Relaxed surfaces of FeSi2 (Fm-3m)

Miller indices refer to the conventional cell with roughly a = 5.3 Å. A slab's termination, or an adsorbate's site, needn't be the most stable one. Unless it was free, the lattice is the bulk crystal's, which may come from another functional.

A (111) slab (4 Fe and 8 Si atoms), relaxed in r2SCAN:
12
Lattice="3.8025 0 0 -1.9013 3.2931 0 0 0 24.9497" pbc="T T F"
Si 0 0 7.182
Fe 1.901 1.098 7.82
Si 0 2.195 8.664
Si 1.901 1.098 10.174
Fe 0 2.195 10.954
Si 0 0 11.663
Si 0 2.195 13.286
Fe 0 0 13.995
Si 1.901 1.098 14.775
Si 0 0 16.285
Fe 1.901 1.098 17.129
Si 0 2.195 17.768

A (331) slab (10 Fe and 20 Si atoms), relaxed in r2SCAN with the first 12 atoms held:
30
Lattice="3.8025 0 0 1.9013 8.2677 0 0 0 25.8453" pbc="T T F"
Si 3.803 3.489 10.764
Fe 1.901 2.186 11.076
Si 3.803 0.883 11.387
Si 1.901 6.53 11.996
Fe 3.803 5.227 12.307
Si 1.901 3.924 12.618
Si 1.901 1.303 13.227
Fe 0 0 13.538
Si 3.803 6.965 13.85
Si 3.803 4.343 14.458
Fe 1.901 3.041 14.77
Si 3.803 1.738 15.081
Si 3.803 2.662 7.201
Fe 1.901 1.266 7.303
Si 1.901 8.241 7.739
Si 1.901 5.651 8.373
Fe 3.803 4.417 8.623
Si 1.901 3.028 8.916
Si 1.901 0.456 9.533
Fe 1.901 7.423 9.868
Si 3.803 6.136 10.181
Si 1.901 7.358 15.664
Fe 3.803 6.071 15.978
Si 1.901 4.77 16.312
Si 1.901 2.198 16.929
Fe 3.803 0.809 17.221
Si 3.803 7.844 17.472
Si 3.803 5.252 18.106
Fe 1.901 3.959 18.542
Si 3.803 2.564 18.644

A (110) slab (12 Fe and 24 Si atoms), relaxed in r2SCAN with the first 12 atoms held:
36
Lattice="6.5613 0 0 -2.2037 6.2065 0 0 0 23.6463" pbc="T T F"
Fe 0 0 10.873
Si 2.19 0.778 10.873
Si -0.011 2.326 10.873
Fe 2.179 3.103 10.873
Si 4.369 3.881 10.873
Si 2.168 5.429 10.873
Fe 3.281 0 12.774
Si 5.471 0.778 12.774
Si 3.269 2.326 12.774
Fe -1.102 3.103 12.774
Si 1.088 3.881 12.774
Si -1.113 5.429 12.774
Fe 0 0 6.928
Fe 2.179 3.103 6.928
Si 2.21 0.764 7.153
Si -0.032 2.339 7.153
Si 4.389 3.868 7.153
Si 2.147 5.442 7.153
Si 5.482 0.769 8.911
Si 3.258 2.334 8.911
Si 1.1 3.872 8.911
Si -1.125 5.438 8.911
Fe 3.281 0 9.021
Fe -1.102 3.103 9.021
Fe 0 0 14.625
Fe 2.179 3.103 14.625
Si 2.202 0.769 14.735
Si -0.023 2.334 14.735
Si 4.38 3.872 14.735
Si 2.156 5.438 14.735
Si 5.491 0.764 16.493
Si 3.249 2.339 16.493
Si 1.109 3.868 16.493
Si -1.134 5.442 16.493
Fe 3.281 0 16.718
Fe -1.102 3.103 16.718

A (311) slab (16 Fe and 32 Si atoms, net moment 2.7 μB), relaxed in r2SCAN with the first 16 atoms held:
48
Lattice="6.5613 0 0 -2.2037 7.2788 0 0 0 27.1095" pbc="T T F"
Si 2.19 2.65 11.934
Si 1.088 6.289 11.934
Fe 0 1.986 12.34
Fe -1.102 5.626 12.34
Si 4.371 1.323 12.746
Si 3.269 4.963 12.746
Si 0.011 0.003 13.555
Si -1.091 3.643 13.555
Fe 3.281 2.98 13.961
Fe 2.179 6.619 13.961
Si 1.091 2.317 14.367
Si -0.011 5.956 14.367
Si 3.292 0.997 15.176
Si 2.19 4.636 15.176
Fe 1.102 0.334 15.582
Fe 0 3.973 15.582
Si 2.996 6.816 7.348
Fe 0.684 5.991 7.572
Fe 1.959 2.296 7.709
Si -1.593 5.714 8.005
Si -0.243 1.504 8.071
Fe -0.915 3.623 8.743
Si 1.273 4.169 8.818
Si 1.818 0.362 8.898
Si 3.383 3.017 9.439
Si 1.786 6.49 9.454
Fe 3.947 7.095 9.806
Si 5.443 1.945 10.339
Si 4.56 4.958 10.317
Fe 3.356 1.007 10.624
Fe 2.324 4.709 10.734
Si 0.127 3.989 11.154
Si 1.286 0.401 11.333
Si 4.318 3.63 15.997
Si 3.391 6.684 15.977
Fe 4.957 1.518 16.62
Si -0.957 5.711 16.828
Si 0.559 2.112 16.892
Si 2.613 0.814 17.505
Si 1.077 4.406 17.476
Fe 3.294 4.997 17.617
Si 3.912 2.884 18.4
Si 2.598 7.09 18.355
Fe 1.652 2.516 18.805
Fe 0.454 6.169 18.81
Si 5.89 1.8 19.026
Si 4.855 5.571 19.145
Si 1.205 4.389 19.906
